Relaxed structures from a DFT study of Hf on W's site in free-standing monolayer 2H-WS2

They can include metastable forms and reference structures, such as a clean host or a free molecule. Learned potentials proposed many of the starting structures, and made any amorphous part.

A slab (HfS72W35), relaxed in rev-vdW-DF2:
108
Lattice="19.0394 0 0 -9.5197 16.4886 0 0 0 19" pbc="T T F"
S 3.176 1.833 7.937
S 6.354 1.835 7.926
S 9.52 1.835 7.923
S 12.686 1.835 7.925
S 15.865 1.833 7.937
S 0 1.953 7.927
S -1.601 4.637 7.925
S 1.601 4.636 7.926
S 4.765 4.586 7.926
S 7.935 4.582 7.924
S 11.104 4.582 7.924
S 14.274 4.586 7.925
S -3.177 7.345 7.92
S 3.177 7.345 7.92
S 6.348 7.327 7.924
S 9.52 7.326 7.924
S 12.691 7.328 7.923
S 0 7.353 7.92
S -4.747 10.066 7.92
S -1.582 10.079 7.921
S 1.583 10.079 7.921
S 4.748 10.066 7.92
S 7.932 10.069 7.926
S 11.108 10.069 7.926
S -6.304 12.784 7.925
S -3.151 12.812 7.92
S 0 12.82 7.921
S 3.152 12.812 7.92
S 6.305 12.784 7.925
S 9.52 12.823 7.937
S -7.829 15.513 7.929
S 7.83 15.513 7.929
S -4.704 15.557 7.926
S -1.571 15.568 7.92
S 1.571 15.568 7.92
S 4.704 15.557 7.925
Hf 0.001 0.002 9.5
W 6.378 -0.001 9.5
W 9.52 0 9.5
W 12.662 -0.001 9.5
W 4.762 2.749 9.5
W 14.279 2.749 9.5
W -1.6 2.817 9.5
W 1.601 2.816 9.5
W 7.937 2.751 9.5
W 11.103 2.751 9.5
W -3.188 5.524 9.5
W 0 5.534 9.5
W 3.188 5.524 9.5
W 6.35 5.498 9.5
W 9.52 5.497 9.5
W 12.689 5.498 9.5
W -4.76 8.245 9.5
W 4.76 8.245 9.5
W 7.934 8.241 9.5
W 11.106 8.24 9.5
W -1.587 8.256 9.5
W 1.588 8.256 9.5
W -6.33 10.966 9.5
W -3.164 10.986 9.5
W 0 10.993 9.5
W 3.164 10.986 9.5
W 6.33 10.966 9.5
W 9.52 10.991 9.5
W -7.88 13.694 9.5
W -4.726 13.722 9.5
W -1.576 13.736 9.5
W 1.577 13.736 9.5
W 4.727 13.722 9.5
W 7.88 13.694 9.501
W -6.28 16.468 9.501
W 6.28 16.466 9.5
S 3.176 1.834 11.064
S 6.355 1.835 11.075
S 9.52 1.835 11.077
S 12.686 1.835 11.075
S 15.865 1.833 11.063
S 0 1.952 11.074
S -1.601 4.637 11.075
S 1.6 4.636 11.075
S 4.766 4.586 11.075
S 7.936 4.582 11.077
S 11.105 4.582 11.076
S 14.274 4.586 11.075
S -3.177 7.345 11.08
S 3.177 7.345 11.08
S 6.348 7.328 11.077
S 9.52 7.326 11.076
S 12.691 7.328 11.077
S 0 7.353 11.08
S -4.747 10.065 11.08
S -1.582 10.079 11.079
S 1.583 10.079 11.079
S 4.747 10.066 11.08
S 7.931 10.069 11.075
S 11.108 10.069 11.075
S -6.304 12.784 11.076
S -3.151 12.812 11.08
S 0 12.82 11.079
S 3.152 12.812 11.08
S 6.304 12.784 11.075
S 9.52 12.823 11.064
S -7.829 15.512 11.072
S 7.83 15.513 11.072
S -4.704 15.557 11.075
S -1.57 15.568 11.08
S 1.571 15.568 11.08
S 4.704 15.557 11.075

A slab (HfS72W35, charge -1, net moment 1 μB), relaxed in rev-vdW-DF2:
108
Lattice="19.0394 0 0 -9.5197 16.4886 0 0 0 19" pbc="T T F"
S 3.175 1.832 7.934
S 6.352 1.833 7.926
S 9.52 1.833 7.925
S 12.689 1.833 7.926
S 15.867 1.832 7.936
S 0 1.938 7.91
S -1.597 4.623 7.923
S 1.597 4.622 7.923
S 4.763 4.584 7.926
S 7.934 4.581 7.925
S 11.105 4.581 7.925
S 14.277 4.583 7.926
S -3.175 7.341 7.921
S 0 7.346 7.921
S 3.175 7.341 7.921
S 6.347 7.328 7.925
S 9.52 7.327 7.925
S 12.693 7.328 7.925
S -4.75 10.069 7.921
S -1.583 10.078 7.921
S 1.584 10.078 7.922
S 4.75 10.069 7.922
S 7.931 10.072 7.926
S 11.108 10.072 7.926
S -6.315 12.794 7.923
S -3.157 12.815 7.921
S 0.001 12.82 7.921
S 3.158 12.815 7.922
S 6.316 12.794 7.924
S 9.52 12.823 7.935
S -7.84 15.519 7.909
S 7.841 15.519 7.911
S -4.718 15.56 7.923
S -1.575 15.568 7.921
S 1.575 15.568 7.922
S 4.718 15.56 7.923
W 4.762 2.749 9.5
W 7.936 2.749 9.5
W 11.105 2.749 9.5
W 14.278 2.749 9.5
W -1.598 2.805 9.5
W 1.6 2.801 9.5
W -3.181 5.518 9.5
W 0 5.525 9.5
W 3.181 5.518 9.5
W 6.349 5.497 9.5
W 9.52 5.496 9.5
W 12.691 5.497 9.5
W -4.758 8.245 9.5
W 4.758 8.245 9.5
W 7.933 8.242 9.5
W 11.107 8.241 9.5
W -1.586 8.254 9.5
W 1.587 8.254 9.5
W -6.331 10.974 9.5
W -3.165 10.987 9.5
W 0 10.992 9.5
W 3.165 10.988 9.5
W 6.331 10.974 9.5
W 9.52 10.99 9.5
W -7.893 13.701 9.5
W -4.735 13.726 9.5
W -1.578 13.736 9.5
W 1.579 13.736 9.5
W 4.735 13.726 9.5
W 7.894 13.702 9.5
Hf -9.518 16.487 9.5
W -6.292 16.473 9.5
W -3.15 16.484 9.5
W 0 16.487 9.5
W 3.15 16.485 9.5
W 6.292 16.471 9.501
S 3.175 1.832 11.065
S 6.351 1.832 11.074
S 9.52 1.833 11.075
S 12.689 1.833 11.075
S 15.867 1.832 11.065
S 0 1.939 11.089
S -1.597 4.623 11.077
S 1.597 4.622 11.076
S 4.763 4.584 11.074
S 7.934 4.58 11.075
S 11.105 4.581 11.075
S 14.277 4.584 11.074
S -3.175 7.341 11.078
S 0 7.346 11.078
S 3.175 7.34 11.078
S 6.347 7.328 11.075
S 9.52 7.327 11.075
S 12.693 7.328 11.075
S -4.749 10.069 11.078
S -1.583 10.078 11.078
S 1.583 10.078 11.078
S 4.75 10.069 11.079
S 7.931 10.072 11.075
S 11.109 10.072 11.074
S -6.315 12.795 11.077
S -3.157 12.815 11.078
S 0 12.82 11.078
S 3.158 12.815 11.079
S 6.316 12.794 11.077
S 9.521 12.823 11.066
S -7.84 15.519 11.091
S 7.841 15.519 11.09
S -4.718 15.56 11.076
S -1.575 15.567 11.078
S 1.575 15.568 11.078
S 4.718 15.56 11.078

A slab (HfS72W35, charge -2), relaxed in rev-vdW-DF2:
108
Lattice="19.0394 0 0 -9.5197 16.4886 0 0 0 19" pbc="T T F"
S 3.173 1.832 7.935
S 6.348 1.83 7.928
S 9.52 1.83 7.926
S 12.691 1.83 7.927
S 15.867 1.832 7.934
S 0 1.919 7.892
S -1.592 4.607 7.922
S 1.592 4.607 7.923
S 4.759 4.582 7.928
S 7.933 4.58 7.927
S 11.107 4.58 7.927
S 14.281 4.583 7.927
S -3.172 7.338 7.923
S 0 7.34 7.923
S 3.172 7.337 7.924
S 6.345 7.329 7.926
S 9.52 7.329 7.927
S 12.694 7.329 7.926
S -4.751 10.073 7.923
S -1.583 10.078 7.923
S 1.583 10.078 7.923
S 4.751 10.073 7.923
S 7.931 10.076 7.927
S 11.109 10.076 7.927
S -6.326 12.807 7.922
S -3.163 12.819 7.924
S 0 12.82 7.923
S 3.163 12.818 7.923
S 6.326 12.807 7.921
S 9.52 12.825 7.934
S -7.857 15.529 7.892
S 7.859 15.53 7.891
S -4.733 15.564 7.922
S -1.579 15.567 7.924
S 1.579 15.567 7.923
S 4.734 15.564 7.921
Hf 0.001 0 9.5
W 4.761 2.749 9.501
W 7.934 2.747 9.501
W 11.105 2.747 9.5
W 14.279 2.749 9.5
W -1.597 2.788 9.5
W 1.597 2.788 9.501
W -3.174 5.513 9.5
W 0 5.516 9.501
W 3.174 5.513 9.501
W 6.346 5.498 9.501
W 9.52 5.496 9.5
W 12.694 5.498 9.5
W -4.756 8.247 9.5
W 4.756 8.247 9.501
W 7.931 8.244 9.5
W 11.108 8.244 9.5
W -1.585 8.252 9.501
W 1.585 8.252 9.501
W -6.332 10.984 9.5
W -3.166 10.989 9.501
W 0 10.992 9.501
W 3.166 10.989 9.5
W 6.332 10.984 9.5
W 9.52 10.992 9.5
W -7.904 13.712 9.5
W -4.743 13.731 9.501
W -1.58 13.735 9.501
W 1.581 13.735 9.5
W 4.743 13.731 9.499
W 7.905 13.712 9.499
W -6.306 16.478 9.501
W -3.158 16.481 9.501
W 0 16.484 9.501
W 3.159 16.481 9.5
W 6.307 16.478 9.5
S 3.173 1.831 11.067
S 6.349 1.83 11.074
S 9.52 1.83 11.075
S 12.691 1.83 11.073
S 15.867 1.832 11.066
S 0 1.918 11.109
S -1.592 4.607 11.079
S 1.592 4.607 11.08
S 4.759 4.582 11.075
S 7.933 4.58 11.074
S 11.107 4.58 11.074
S 14.28 4.583 11.074
S -3.172 7.338 11.078
S 0 7.34 11.078
S 3.172 7.338 11.078
S 6.345 7.329 11.075
S 9.52 7.329 11.074
S 12.694 7.329 11.074
S -4.752 10.073 11.078
S -1.583 10.078 11.078
S 1.584 10.078 11.078
S 4.752 10.073 11.077
S 7.93 10.076 11.073
S 11.109 10.076 11.073
S -6.326 12.807 11.079
S -3.163 12.818 11.078
S 0.001 12.82 11.078
S 3.164 12.818 11.077
S 6.326 12.807 11.078
S 9.519 12.825 11.066
S -7.858 15.529 11.109
S 7.859 15.529 11.108
S -4.734 15.564 11.08
S -1.579 15.567 11.078
S 1.58 15.567 11.077
S 4.734 15.564 11.078
